Relaxed surfaces of InP (P63mc)

Miller indices refer to the conventional cell with roughly a = 4.2 Å, c = 6.9 Å. A slab's termination, or an adsorbate's site, needn't be the most stable one. Unless it was free, the lattice is the bulk crystal's, which may come from another functional.

A (11-20) slab with H added as an adsorbate (1 H, 8 In and 8 P atoms, net moment 1 μB), relaxed in RPBE with the first 8 atoms held:
17
Lattice="6.967 0 0 0 7.3573 0 0 0 20.7116" pbc="T T F"
P 6.072 2.342 5.711
P 2.589 5.015 5.711
In 3.676 2.821 6.399
In 0.193 4.536 6.399
In 6.861 1.243 7.927
In 3.378 6.114 7.927
P 2.531 1.233 8.076
P 6.014 6.124 8.076
P 2.501 4.909 10.12
P 6.062 2.43 10.165
In 3.471 2.493 10.173
In 6.823 4.944 10.313
In 3.759 6.31 11.836
P 2.45 1.136 12.169
In 6.701 1.16 12.439
P 6.099 5.939 12.599
H 3.088 1.712 13.309

A (11-20) slab with H added as an adsorbate (1 H, 8 In and 8 P atoms, net moment 1 μB), relaxed in RPBE with the first 8 atoms held:
17
Lattice="6.967 0 0 0 7.3573 0 0 0 20.7116" pbc="T T F"
P 6.072 2.342 5.711
P 2.589 5.015 5.711
In 3.676 2.821 6.399
In 0.193 4.536 6.399
In 6.861 1.243 7.927
In 3.378 6.114 7.927
P 2.531 1.233 8.076
P 6.014 6.124 8.076
P 6.035 2.436 10.095
P 2.494 4.91 10.131
In 3.409 2.434 10.273
In 6.836 4.926 10.255
In 3.612 6.441 11.859
In 0.217 1.584 12.347
P 2.85 1.388 12.579
P 5.824 5.396 12.609
H 6.457 6.641 12.998

A (11-20) slab with H added as an adsorbate (1 H, 8 In and 8 P atoms, net moment 1 μB), relaxed in RPBE with the first 8 atoms held:
17
Lattice="6.967 0 0 0 7.3573 0 0 0 20.7116" pbc="T T F"
P 6.072 2.342 5.711
P 2.589 5.015 5.711
In 3.676 2.821 6.399
In 0.193 4.536 6.399
In 6.861 1.243 7.927
In 3.378 6.114 7.927
P 2.531 1.233 8.076
P 6.014 6.124 8.076
P 6.065 2.427 10.149
P 2.501 4.908 10.116
In 3.464 2.488 10.202
In 6.819 4.945 10.31
In 3.741 6.356 11.83
P 2.412 1.14 12.152
In 6.72 1.149 12.373
P 6.098 5.984 12.552
H 6.248 2.095 13.768

A (11-20) slab (8 In and 8 P atoms), relaxed in RPBE with the first 8 atoms held:
16
Lattice="6.967 0 0 0 7.3573 0 0 0 20.7116" pbc="T T F"
P 6.072 2.342 5.711
P 2.589 5.015 5.711
In 3.676 2.821 6.399
In 0.193 4.536 6.399
In 6.861 1.243 7.927
In 3.378 6.114 7.927
P 2.531 1.233 8.076
P 6.014 6.124 8.076
P 6.018 2.443 10.139
P 2.534 4.911 10.136
In 3.381 2.434 10.286
In 6.865 4.921 10.285
In 0.198 0.855 11.814
In 3.68 6.499 11.813
P 2.592 1.335 12.503
P 6.076 6.019 12.502
